Relaxed structures from a DFT study of interstitial H in amorphous In-Ga-Zn oxide (In:Ga:Zn = 10:1:1)

They can include metastable forms and reference structures, such as a clean host or a free molecule. Learned potentials proposed many of the starting structures, and made any amorphous part.

A periodic cell (Ga6HIn60O105Zn6, charge +1), relaxed in r2SCAN:
178
Lattice="13.3636 0 0 0 13.3636 0 0 0 13.3636" pbc="T T T"
O 0.451 1.848 0.093
In 6.375 9.984 0.124
In 4.265 3.335 0.191
O 3.432 8.146 0.235
In 10.659 3.603 0.323
O 0.924 6.11 0.578
In 8.16 6.423 0.638
O 2.334 13.013 0.769
O 4.304 5.506 0.896
O 1.442 9.912 0.903
O 11.121 1.598 0.97
In 7.606 3.295 1.057
O 12.519 4.173 1.117
O 4.579 10.634 1.223
Zn 8.293 12.585 1.178
O 6.716 8.163 1.264
O 2.571 3.07 1.401
O 10.071 9.741 1.448
In 2.697 6.742 1.578
In 12.935 9.397 1.583
O 7.916 1.164 1.723
O 7.402 10.984 1.737
O 5.643 2.853 1.826
O 4.742 0.029 1.88
In 12.925 2.228 2.046
O 7.127 5.143 1.958
O 10.107 12.727 2.037
In 2.839 1.132 2.208
O 9.548 3.372 2.241
O 12.303 7.622 2.296
In 2.87 10.025 2.372
Zn 5.215 4.683 2.588
In 13.088 5.711 2.553
In 8.28 9.149 2.577
O 8.877 7.078 2.683
In 9.829 1.292 2.812
Zn 5.516 7.902 2.814
O 0.799 0.742 2.86
In 6.194 1.046 2.899
O 12.581 10.962 2.883
O 3.646 8.132 3.001
In 5.597 11.288 2.955
In 10.543 11.029 3.098
O 1.65 6.279 3.333
Zn 10.723 7.453 3.374
O 0.503 3.732 3.46
H 0.649 0.362 3.737
O 11.618 2.205 3.789
O 5.555 6.201 3.832
O 6.468 9.384 3.83
O 3.617 11.392 3.804
O 11.428 5.688 3.912
O 1.493 9.361 3.875
In 7.652 5.951 3.951
O 6.703 12.58 4.039
O 4.119 3.791 4.082
In 10.349 3.982 4.147
O 9.921 9.121 4.092
O 3.342 1.09 4.288
In 2.266 4.552 4.328
In 0.244 10.733 4.634
O 8.381 4.202 4.723
O 9.136 1.201 4.885
O 6.06 1.594 4.879
In 2.59 7.904 4.929
Ga 3.033 12.741 4.894
O 10.214 11.583 5.065
In 13.085 2.917 5.227
Ga 4.456 2.449 5.303
O 1.196 12.457 5.322
O 3.135 6 5.738
In 7.598 2.646 5.853
In 5.216 5.726 5.902
O 6.985 6.971 5.909
In 6.301 9.017 5.895
Ga 9.612 13.062 5.898
O 12.409 9.89 6.023
In 6.243 12.781 6.032
In 10.269 9.657 6.122
O 11.305 3.728 6.166
O 1.33 3.91 6.155
O 4.145 8.83 6.233
O 5.784 3.723 6.34
O 0.943 7.455 6.268
O 4.061 12.548 6.406
O 13.306 1.528 6.809
Ga 12.877 8.339 6.906
O 8.301 9.129 6.852
O 8.156 12.59 6.936
O 3.601 2.275 6.961
O 11.142 7.631 7.015
O 6.055 10.803 7.013
In 11.073 1.979 7.324
In 0.624 12.775 7.32
O 10.835 13.33 7.282
O 9.041 5.402 7.358
In 1.62 5.737 7.358
O 8.836 2.338 7.518
In 11.155 5.55 7.458
In 3.896 10.591 7.495
O 6.168 0.916 7.559
In 1.6 2.554 7.892
In 8.1 7.153 7.876
O 5.089 5.731 7.981
O 1.815 10.901 8.039
In 4.194 0.515 8.176
O 13.097 5.16 8.204
O 10.318 10.397 8.169
In 8.067 10.815 8.15
In 4.713 3.687 8.289
O 2.056 0.458 8.463
O 13.056 8.776 8.677
In 7.923 0.762 8.764
O 2.623 4.299 8.753
In 8.647 3.954 8.95
O 2.401 6.985 8.893
In 4.532 7.39 9.036
O 6.524 7.96 8.971
O 13.012 12.565 9.136
O 11.653 2.268 9.247
O 4.111 12.059 9.23
O 3.791 9.348 9.347
In 10.992 12.123 9.288
In 1.6 8.911 9.397
O 10.643 4.864 9.482
In 11.144 8.861 9.492
O 8.977 12.433 9.525
O 6.414 3.459 9.563
O 4.14 2.025 9.706
O 9.224 7.991 9.697
O 0.808 2.552 9.94
O 7.023 10.557 9.931
In 12.583 4.121 10.024
In 2.052 12.025 9.976
O 8.087 5.613 10.057
Zn 13.082 0.899 10.181
O 8.815 2.208 10.211
O 6.706 0.215 10.398
In 2.39 5.55 10.57
In 5.022 10.756 10.611
Ga 10.527 2.014 10.736
O 11.724 7.254 10.832
In 7.42 8.524 10.793
O 4.475 6.109 10.891
In 9.885 6.242 10.944
O 1.052 10.383 10.897
In 6.401 5.008 11.032
O 11.056 10.464 10.961
O 11.312 0.364 11.109
In 5.822 1.877 11.059
In 2.547 1.969 11.059
O 1.39 0.199 11.312
O 1.698 7.762 11.349
In 7.889 12.012 11.317
O 0.439 5.133 11.432
O 11.342 3.332 11.737
O 5.509 8.981 11.784
Zn 12.78 10.719 11.846
O 3.351 11.287 11.825
O 2.774 3.869 12.008
In 13.263 7.117 12.22
O 6.903 6.663 12.257
O 8.253 9.843 12.268
O 4.185 1.331 12.427
In 2.366 9.523 12.442
O 6.019 11.791 12.4
O 6.124 3.461 12.465
In 4.956 7.106 12.78
O 9.682 7.221 12.807
In 10.225 9.259 12.771
O 9.05 12.791 12.802
O 12.399 9.024 12.956
Ga 0.88 0.058 13.128
O 8.851 4.465 13.133
O 12.825 12.217 13.135
In 11.008 13.212 13.209
In 1.012 3.971 13.281
In 4.247 12.61 13.311

A periodic cell (Ga6HIn60O105Zn6, charge +1), relaxed in HSE06:
178
Lattice="13.3636 0 0 0 13.3636 0 0 0 13.3636" pbc="T T T"
O 0.436 1.86 0.093
In 6.383 9.983 0.125
In 4.27 3.319 0.181
O 3.42 8.13 0.225
In 10.665 3.588 0.329
O 0.918 6.098 0.557
In 8.146 6.411 0.641
O 2.338 13.029 0.738
O 4.29 5.5 0.895
O 1.451 9.896 0.928
O 11.12 1.592 0.97
In 7.625 3.288 1.116
O 12.522 4.162 1.12
O 4.586 10.623 1.229
Zn 8.315 12.58 1.186
O 6.726 8.175 1.275
O 2.584 3.036 1.37
O 10.047 9.74 1.458
In 2.689 6.729 1.566
In 12.944 9.383 1.584
O 7.396 10.984 1.742
O 4.74 0.046 1.848
O 7.912 1.155 1.752
O 5.655 2.854 1.816
O 7.135 5.141 1.978
In 12.922 2.228 2.053
O 10.112 12.725 2.063
In 2.84 1.12 2.196
O 9.558 3.342 2.268
O 12.316 7.621 2.3
In 2.884 10.008 2.383
In 13.082 5.704 2.544
Zn 5.205 4.681 2.584
In 8.273 9.145 2.579
O 8.863 7.082 2.694
O 0.803 0.744 2.843
In 9.834 1.28 2.826
Zn 5.512 7.897 2.817
In 6.177 1.039 2.895
O 12.575 10.92 2.898
In 5.6 11.276 2.949
O 3.635 8.112 2.998
In 10.545 11.023 3.103
O 1.638 6.257 3.302
Zn 10.719 7.455 3.36
O 0.503 3.722 3.474
H 0.652 0.368 3.717
O 11.626 2.205 3.795
O 5.571 6.193 3.843
O 6.466 9.385 3.834
O 3.622 11.399 3.778
O 11.424 5.675 3.877
O 1.524 9.379 3.908
In 7.653 5.95 3.953
O 4.087 3.789 4.075
In 10.363 3.977 4.144
O 9.913 9.13 4.096
O 6.638 12.588 4.055
O 3.357 1.067 4.271
In 2.251 4.566 4.337
In 0.243 10.723 4.64
O 8.412 4.234 4.747
O 9.136 1.199 4.882
O 6.072 1.635 4.856
In 2.598 7.919 4.945
Ga 3.041 12.727 4.888
O 10.222 11.585 5.068
In 13.087 2.923 5.236
Ga 4.455 2.451 5.287
O 1.206 12.43 5.336
O 3.129 6.016 5.724
In 7.6 2.67 5.832
In 5.209 5.737 5.902
O 6.964 6.993 5.924
In 6.293 9.027 5.888
Ga 9.601 13.063 5.893
O 12.411 9.88 6.02
In 6.236 12.759 6.048
In 10.274 9.664 6.119
O 11.309 3.733 6.17
O 1.327 3.923 6.16
O 4.143 8.861 6.216
O 5.782 3.741 6.332
O 0.962 7.472 6.293
O 4.056 12.53 6.409
O 13.319 1.533 6.8
O 3.612 2.271 6.949
Ga 12.879 8.339 6.917
O 8.3 9.142 6.857
O 8.15 12.571 6.925
O 11.156 7.619 6.991
O 6.051 10.79 7.021
O 10.79 0.005 7.289
In 11.062 1.997 7.324
In 0.656 12.776 7.325
O 9.04 5.436 7.402
In 1.624 5.747 7.364
O 8.809 2.362 7.505
In 11.155 5.56 7.469
In 3.894 10.584 7.508
O 6.163 0.877 7.565
In 1.611 2.553 7.875
In 8.104 7.189 7.865
O 5.028 5.739 7.963
O 1.829 10.912 8.068
In 4.192 0.506 8.17
O 13.099 5.178 8.199
O 10.317 10.396 8.167
In 8.066 10.821 8.152
In 4.716 3.689 8.27
O 2.067 0.461 8.46
O 2.625 4.291 8.737
O 13.052 8.775 8.687
In 7.928 0.773 8.757
O 2.389 6.975 8.926
In 8.647 3.971 8.953
O 6.532 7.892 9.025
In 4.527 7.374 9.062
O 12.979 12.584 9.092
O 11.664 2.297 9.231
O 4.123 12.054 9.244
O 3.795 9.331 9.341
In 10.977 12.13 9.262
In 1.591 8.906 9.424
O 10.664 4.88 9.481
In 11.146 8.88 9.51
O 8.969 12.434 9.515
O 6.395 3.485 9.555
O 4.139 2.021 9.685
O 9.232 7.988 9.694
O 0.818 2.555 9.917
O 7.029 10.553 9.93
In 12.597 4.131 10.008
In 2.079 12.018 9.99
Zn 13.084 0.902 10.15
O 8.119 5.564 10.139
O 8.838 2.22 10.17
O 6.747 0.255 10.415
In 2.397 5.505 10.552
In 5.028 10.733 10.614
Ga 10.54 2.046 10.717
In 7.432 8.525 10.804
O 4.461 6.097 10.896
In 9.904 6.257 10.935
O 11.723 7.279 10.86
O 1.057 10.405 10.905
In 5.806 1.889 11.04
In 2.553 1.964 11.034
In 6.4 5.002 11.049
O 11.055 10.466 10.959
O 11.306 0.395 11.095
O 1.398 0.204 11.293
In 7.884 12.025 11.311
O 0.454 5.138 11.412
O 1.683 7.806 11.364
O 11.333 3.357 11.736
O 5.525 8.975 11.791
O 3.366 11.266 11.829
Zn 12.772 10.724 11.85
O 2.761 3.847 12
In 13.275 7.119 12.211
O 6.873 6.642 12.287
O 8.257 9.829 12.268
O 4.184 1.321 12.396
O 6.093 3.454 12.442
O 6.019 11.78 12.39
In 2.357 9.534 12.461
In 4.936 7.102 12.769
O 9.655 7.213 12.803
In 10.217 9.243 12.793
O 9.068 12.75 12.802
O 12.387 9.03 12.972
Ga 0.879 0.078 13.112
O 12.817 12.25 13.115
O 8.849 4.434 13.196
In 11.007 13.237 13.179
In 1.014 3.961 13.275
In 4.25 12.613 13.297

A periodic cell (Ga6HIn60O105Zn6, charge +1), relaxed in r2SCAN:
178
Lattice="13.3636 0 0 0 13.3636 0 0 0 13.3636" pbc="T T T"
In 6.374 9.917 0.08
In 4.215 3.34 0.18
O 3.408 8.108 0.243
O 0.528 1.776 0.253
In 10.576 3.578 0.298
O 0.882 6.113 0.594
In 8.155 6.39 0.63
O 11.039 1.562 0.922
O 4.314 5.492 0.9
O 1.478 9.991 0.874
O 2.427 13.124 0.915
In 7.514 3.284 1.046
O 12.437 4.154 1.083
Zn 8.405 12.353 1.121
H 6.968 0.666 1.205
O 6.671 8.086 1.233
O 4.594 10.579 1.158
O 7.822 1.151 1.429
O 2.498 3.296 1.409
O 10.085 9.737 1.446
O 5.625 13.123 1.473
In 2.686 6.688 1.582
In 13.009 9.394 1.597
O 7.463 10.835 1.708
O 5.531 2.802 1.845
In 12.762 2.22 2.048
O 7.069 5.114 1.961
O 10.045 12.717 2.114
O 9.44 3.288 2.237
In 2.347 1.401 2.263
O 12.302 7.646 2.298
In 2.935 9.953 2.333
Zn 5.155 4.651 2.621
In 13.046 5.723 2.559
In 8.303 9.073 2.565
O 8.861 7.027 2.664
In 9.714 1.263 2.822
Zn 5.537 7.844 2.831
O 12.591 10.986 2.849
In 5.708 11.266 2.859
O 3.67 8.069 2.999
In 5.631 1.032 3.057
In 10.561 10.999 3.115
O 1.638 6.324 3.349
O 0.642 1.179 3.382
Zn 10.713 7.462 3.368
O 0.375 3.877 3.453
O 11.479 2.169 3.782
O 1.487 9.346 3.804
O 6.506 9.337 3.81
O 3.749 11.271 3.751
O 3.598 0.831 3.857
O 11.353 5.714 3.876
In 7.647 5.894 3.949
O 5.545 6.137 3.88
O 3.984 3.681 4.041
O 9.915 9.104 4.089
O 6.566 12.65 4.067
In 10.405 3.957 4.18
In 2.173 4.57 4.346
In 0.276 10.758 4.586
O 8.43 4.192 4.74
Ga 3.112 12.643 4.768
O 9.068 1.147 4.888
O 6.047 1.7 4.936
In 2.57 7.881 4.896
In 13.278 2.492 5.007
O 10.219 11.561 5.08
O 1.355 12.332 5.36
Ga 4.593 2.706 5.455
O 3.124 5.958 5.748
In 7.662 2.638 5.855
O 7.017 6.987 5.907
In 6.324 9.03 5.874
Ga 9.608 13.04 5.909
In 5.212 5.86 5.986
O 12.441 9.866 5.964
O 11.403 3.688 6.131
O 1.294 3.788 6.127
In 10.303 9.634 6.116
In 6.245 12.76 6.067
O 4.16 8.791 6.204
O 0.961 7.428 6.262
O 5.832 3.839 6.387
O 4.064 12.567 6.36
O 13.347 1.397 6.811
O 8.327 9.13 6.84
Ga 12.894 8.325 6.876
O 8.158 12.559 6.948
O 3.63 2.289 6.966
O 11.168 7.601 6.98
O 6.051 10.781 7.019
In 11.154 1.979 7.273
O 9.073 5.392 7.348
In 0.727 12.708 7.319
O 10.809 13.344 7.297
In 11.201 5.497 7.394
In 1.628 5.698 7.356
O 8.865 2.333 7.526
In 3.907 10.572 7.471
O 6.193 0.914 7.576
In 1.583 2.536 7.873
In 8.153 7.156 7.86
O 5.054 5.746 8.042
In 8.105 10.793 8.149
O 1.85 10.877 8.06
In 4.213 0.511 8.16
O 13.127 5.163 8.218
O 10.355 10.386 8.157
In 4.708 3.712 8.362
O 2.095 0.457 8.496
O 13.071 8.783 8.643
In 7.958 0.757 8.772
O 2.613 4.273 8.767
In 8.69 3.952 8.943
O 2.412 6.967 8.898
O 6.549 7.924 8.956
In 4.547 7.394 9.127
O 13.054 12.54 9.124
O 11.68 2.267 9.218
O 4.143 12.048 9.211
O 3.798 9.346 9.349
In 11.026 12.118 9.26
In 1.606 8.891 9.389
O 10.673 4.866 9.467
In 11.174 8.861 9.488
O 9.007 12.415 9.52
O 6.426 3.452 9.593
O 4.168 2.012 9.711
O 9.253 7.983 9.674
O 0.812 2.53 9.935
O 7.052 10.515 9.908
In 12.595 4.114 10.017
In 2.094 12.014 9.999
Zn 13.111 0.875 10.142
O 8.114 5.598 10.061
O 8.838 2.207 10.215
O 6.758 0.218 10.425
In 2.38 5.552 10.584
In 5.043 10.741 10.593
Ga 10.557 2.008 10.699
O 11.745 7.271 10.835
In 7.434 8.482 10.774
O 4.478 6.072 10.931
In 9.916 6.245 10.926
O 1.084 10.366 10.896
In 2.558 1.963 11.034
O 11.087 10.454 10.96
O 11.345 0.354 11.066
In 5.835 1.861 11.077
In 6.439 4.989 11.058
O 1.706 7.746 11.349
In 7.914 11.963 11.29
O 1.424 0.19 11.351
O 0.425 5.128 11.443
O 11.359 3.301 11.739
O 5.484 8.927 11.74
Zn 12.81 10.692 11.848
O 3.36 11.316 11.834
O 2.733 3.848 12.006
O 6.918 6.656 12.245
In 13.266 7.121 12.234
O 8.264 9.765 12.26
O 6.046 11.704 12.317
O 4.176 1.332 12.437
In 2.404 9.512 12.433
O 6.106 3.448 12.498
In 4.974 7.085 12.822
O 9.713 7.18 12.816
In 10.25 9.229 12.778
O 9.161 12.602 12.777
O 12.427 9.023 12.973
O 8.787 4.449 13.121
O 12.886 12.204 13.143
In 11.069 13.207 13.138
Ga 0.967 0.006 13.165
In 0.953 3.984 13.296
In 4.303 12.602 13.315

A periodic cell (Ga6HIn60O105Zn6, charge +1), relaxed in HSE06:
178
Lattice="13.3636 0 0 0 13.3636 0 0 0 13.3636" pbc="T T T"
In 6.381 9.918 0.083
O 0.501 1.782 0.223
In 4.218 3.321 0.178
O 3.4 8.091 0.233
In 10.581 3.556 0.299
O 0.881 6.094 0.582
In 8.147 6.382 0.637
O 11.038 1.54 0.912
O 4.296 5.482 0.903
O 1.486 9.96 0.9
O 2.42 13.136 0.875
In 7.521 3.269 1.076
O 12.44 4.134 1.081
Zn 8.424 12.367 1.121
H 6.949 0.681 1.204
O 6.686 8.102 1.245
O 4.599 10.569 1.16
O 7.819 1.134 1.386
O 2.501 3.242 1.378
O 10.069 9.731 1.46
O 5.588 13.133 1.487
In 2.679 6.683 1.575
In 13.008 9.385 1.595
O 7.458 10.847 1.706
O 5.535 2.796 1.848
In 12.756 2.211 2.032
O 7.078 5.102 1.972
In 2.338 1.371 2.25
O 10.012 12.713 2.181
O 9.443 3.249 2.258
O 12.328 7.642 2.305
In 2.947 9.941 2.347
Zn 5.152 4.654 2.617
In 13.051 5.711 2.553
In 8.292 9.082 2.566
O 8.843 7.037 2.67
In 9.728 1.254 2.843
Zn 5.535 7.854 2.835
In 5.708 11.283 2.843
O 12.583 10.946 2.867
O 3.662 8.056 2.996
In 5.589 1.035 3.07
In 10.56 10.991 3.13
O 0.631 1.175 3.349
O 1.637 6.311 3.331
Zn 10.712 7.466 3.339
O 0.393 3.874 3.457
O 3.75 11.283 3.725
O 3.57 0.818 3.85
O 11.496 2.179 3.782
O 11.344 5.699 3.817
O 1.52 9.361 3.84
O 6.505 9.354 3.812
In 7.65 5.891 3.94
O 5.567 6.14 3.888
O 3.975 3.7 4.056
O 9.908 9.109 4.093
O 6.497 12.667 4.089
In 10.42 3.956 4.177
In 2.169 4.585 4.359
In 0.272 10.739 4.595
O 8.459 4.225 4.756
Ga 3.112 12.627 4.769
O 9.075 1.148 4.892
O 6.058 1.756 4.911
In 2.574 7.889 4.907
In 13.304 2.475 4.982
O 10.24 11.559 5.097
O 1.352 12.309 5.365
Ga 4.613 2.743 5.466
O 3.122 5.974 5.744
In 7.678 2.656 5.829
O 6.993 7.014 5.926
In 6.313 9.042 5.862
Ga 9.601 13.036 5.907
In 5.21 5.871 5.986
O 12.444 9.853 5.969
O 11.374 3.709 6.141
O 1.298 3.786 6.124
In 10.308 9.633 6.117
In 6.236 12.726 6.087
O 4.154 8.821 6.188
O 0.979 7.44 6.285
O 5.844 3.864 6.398
O 4.055 12.549 6.365
O 13.353 1.402 6.784
O 8.326 9.142 6.846
Ga 12.897 8.32 6.89
O 8.153 12.532 6.933
O 3.652 2.301 6.97
O 11.18 7.588 6.959
O 6.042 10.763 7.03
O 10.77 0.022 7.304
In 11.159 1.998 7.258
In 0.751 12.709 7.316
O 9.067 5.431 7.395
In 11.196 5.506 7.407
In 1.636 5.711 7.366
O 8.83 2.356 7.518
In 3.902 10.562 7.484
O 6.186 0.863 7.583
In 1.595 2.539 7.853
In 8.15 7.193 7.851
O 4.991 5.759 8.024
O 1.863 10.887 8.086
In 4.209 0.505 8.155
O 13.132 5.178 8.207
O 10.355 10.381 8.159
In 8.107 10.796 8.154
In 4.705 3.725 8.364
O 2.101 0.463 8.475
O 13.068 8.776 8.659
In 7.961 0.769 8.767
O 2.612 4.272 8.76
In 8.694 3.971 8.942
O 2.4 6.961 8.933
O 6.558 7.858 9.016
O 13.024 12.554 9.073
O 11.696 2.301 9.191
In 4.545 7.382 9.153
O 4.152 12.046 9.226
In 11.011 12.127 9.226
O 3.803 9.332 9.347
In 1.598 8.884 9.417
O 10.695 4.879 9.466
In 11.175 8.873 9.508
O 8.999 12.418 9.508
O 6.394 3.475 9.607
O 4.165 2.003 9.7
O 9.261 7.976 9.675
O 0.825 2.532 9.908
O 7.06 10.512 9.909
In 12.614 4.129 9.999
In 2.122 12.003 10.006
Zn 13.117 0.88 10.094
O 8.149 5.541 10.149
O 8.859 2.223 10.175
O 6.803 0.259 10.451
In 2.386 5.522 10.576
In 5.051 10.722 10.598
Ga 10.572 2.046 10.664
In 7.447 8.482 10.789
O 4.467 6.062 10.939
In 9.934 6.256 10.922
O 11.746 7.285 10.86
O 1.094 10.382 10.903
O 11.341 0.384 11.024
In 2.562 1.963 11.015
O 11.087 10.45 10.96
In 5.817 1.867 11.069
In 6.445 4.977 11.089
O 1.439 0.191 11.321
In 7.913 11.976 11.286
O 0.441 5.129 11.43
O 1.692 7.779 11.368
O 11.352 3.318 11.733
O 5.5 8.924 11.749
Zn 12.805 10.687 11.847
O 3.377 11.294 11.842
O 2.727 3.829 12.002
In 13.276 7.119 12.232
O 6.89 6.634 12.28
O 8.266 9.751 12.263
O 6.051 11.699 12.31
O 4.176 1.324 12.418
O 6.095 3.433 12.499
In 2.398 9.519 12.453
In 4.957 7.08 12.813
O 9.688 7.179 12.811
In 10.24 9.22 12.8
O 9.2 12.54 12.769
O 12.416 9.022 12.986
Ga 0.962 0.025 13.132
O 12.879 12.233 13.11
In 11.076 13.237 13.068
O 8.793 4.428 13.181
In 0.958 3.972 13.292
In 4.307 12.6 13.309

A periodic cell (Ga6HIn60O105Zn6, charge -1), relaxed in r2SCAN:
178
Lattice="13.3636 0 0 0 13.3636 0 0 0 13.3636" pbc="T T T"
O 0.384 1.828 0.043
In 4.177 3.32 0.166
In 6.366 10.066 0.161
In 10.595 3.656 0.312
O 3.39 8.151 0.278
In 8.216 6.571 0.423
O 0.899 6.125 0.572
In 7.465 3.029 0.732
O 2.204 13.013 0.846
O 4.257 5.482 0.939
O 1.422 9.904 0.932
O 11.052 1.66 1.025
O 12.512 4.154 1.108
Zn 8.275 12.591 1.222
O 6.715 8.178 1.251
O 4.561 10.649 1.258
O 2.493 3.085 1.376
O 7.187 4.984 1.405
O 10.039 9.753 1.449
In 2.668 6.714 1.604
In 12.893 9.396 1.564
O 5.602 2.82 1.772
O 7.396 10.986 1.814
O 4.587 0.092 1.888
O 7.846 1.116 1.855
In 12.899 2.219 2.006
O 10.093 12.767 2.059
O 12.256 7.602 2.214
In 2.685 1.163 2.294
O 9.529 3.556 2.34
In 2.902 9.913 2.373
O 8.905 7.003 2.479
Zn 5.162 4.598 2.555
In 13.046 5.704 2.564
In 8.257 9.08 2.586
In 9.77 1.376 2.837
In 6.075 1.001 2.924
Zn 5.639 7.699 2.884
O 12.539 10.939 2.881
In 5.584 11.175 3.029
O 3.753 8.027 3.053
In 10.498 11.044 3.096
O 0.787 1.094 3.235
In 7.999 5.291 3.275
O 1.619 6.318 3.35
Zn 10.688 7.444 3.33
O 0.411 3.836 3.477
O 5.972 5.944 3.747
O 11.605 2.124 3.826
O 1.488 9.293 3.838
O 6.451 9.312 3.849
O 3.599 11.317 3.827
O 11.398 5.75 3.929
O 4.048 3.748 4.042
O 9.873 9.082 4.063
O 6.595 12.551 4.081
O 3.392 1.036 4.337
In 10.592 3.931 4.317
In 2.201 4.564 4.336
In 0.256 10.705 4.591
O 8.552 4.163 4.842
O 9.107 1.152 4.897
O 6.064 1.611 4.872
In 0.139 2.275 4.916
Ga 3.027 12.686 4.905
In 2.594 7.881 4.952
O 10.175 11.537 5.074
Ga 4.445 2.442 5.307
O 1.255 12.303 5.42
O 3.196 5.961 5.706
In 7.619 2.62 5.847
In 5.321 5.687 5.854
In 6.247 9.061 5.93
Ga 9.596 13.031 5.909
O 12.41 9.83 5.967
O 1.324 3.739 6.108
In 10.254 9.605 6.117
In 6.214 12.763 6.075
O 6.751 7.107 6.2
O 4.054 8.894 6.238
O 5.773 3.69 6.319
O 11.376 3.739 6.264
O 0.939 7.387 6.253
O 4.036 12.513 6.443
O 13.345 1.366 6.794
O 8.288 9.17 6.85
Ga 12.872 8.29 6.879
O 3.595 2.23 6.967
O 11.141 7.604 6.975
O 8.137 12.574 6.95
O 6.022 10.805 7.076
In 11.157 1.968 7.253
In 1.604 5.658 7.33
O 10.816 13.328 7.281
O 9.007 5.425 7.401
In 0.641 12.661 7.372
O 8.835 2.322 7.512
In 11.138 5.527 7.468
In 3.864 10.581 7.545
O 6.138 0.904 7.568
In 1.572 2.499 7.88
In 8.034 7.17 7.927
O 5.02 5.682 7.984
O 1.796 10.847 8.121
In 4.174 0.481 8.2
O 13.108 5.178 8.245
O 10.333 10.409 8.153
In 8.075 10.803 8.188
In 4.663 3.658 8.253
O 2.047 0.406 8.503
In 7.92 0.772 8.743
O 2.569 4.261 8.738
O 13.032 8.749 8.652
In 8.666 3.95 8.936
O 2.364 6.966 8.866
In 4.511 7.363 9.029
O 11.635 2.207 9.221
O 6.51 7.823 9.221
O 12.987 12.519 9.163
O 4.104 12.032 9.28
In 10.957 12.132 9.28
In 1.568 8.881 9.403
O 3.773 9.317 9.394
O 6.361 3.431 9.516
O 10.653 4.844 9.486
In 11.12 8.835 9.474
O 8.943 12.441 9.54
O 9.223 7.988 9.567
O 4.068 2.012 9.699
O 0.774 2.511 9.921
O 7.007 10.539 9.948
In 12.552 4.074 10.027
In 2.057 11.992 10.033
O 8.105 5.518 10.141
Zn 13.038 0.866 10.174
O 8.793 2.194 10.194
O 6.654 0.232 10.352
In 2.314 5.541 10.541
Ga 10.5 1.978 10.717
In 5.019 10.713 10.659
In 6.273 5.047 10.888
O 4.359 6.122 10.905
O 11.685 7.277 10.877
In 7.537 8.553 10.915
O 1.007 10.361 10.913
O 11.03 10.495 10.923
In 5.746 1.873 11.014
In 9.895 6.203 11.012
O 11.268 0.316 11.099
In 2.484 1.946 11.062
O 1.346 0.162 11.329
In 7.822 12.112 11.345
O 0.386 5.128 11.431
O 1.646 7.75 11.355
O 11.378 3.211 11.744
Zn 12.743 10.754 11.834
O 5.558 8.994 11.869
O 3.304 11.253 11.86
O 2.706 3.856 11.987
In 13.209 7.113 12.25
O 6.76 6.534 12.253
O 9.1 7.809 12.297
O 8.196 10.223 12.323
O 4.107 1.315 12.416
O 6 3.466 12.373
O 5.915 11.87 12.425
In 2.3 9.498 12.457
In 10.162 9.528 12.734
In 4.91 7.117 12.8
O 8.957 12.988 12.838
O 12.333 9.072 12.945
H 8.773 2.691 12.966
O 9.756 5.371 12.973
Ga 0.806 0.043 13.13
O 12.73 12.228 13.152
In 10.939 13.299 13.226
In 0.95 3.975 13.271
In 4.138 12.622 13.36
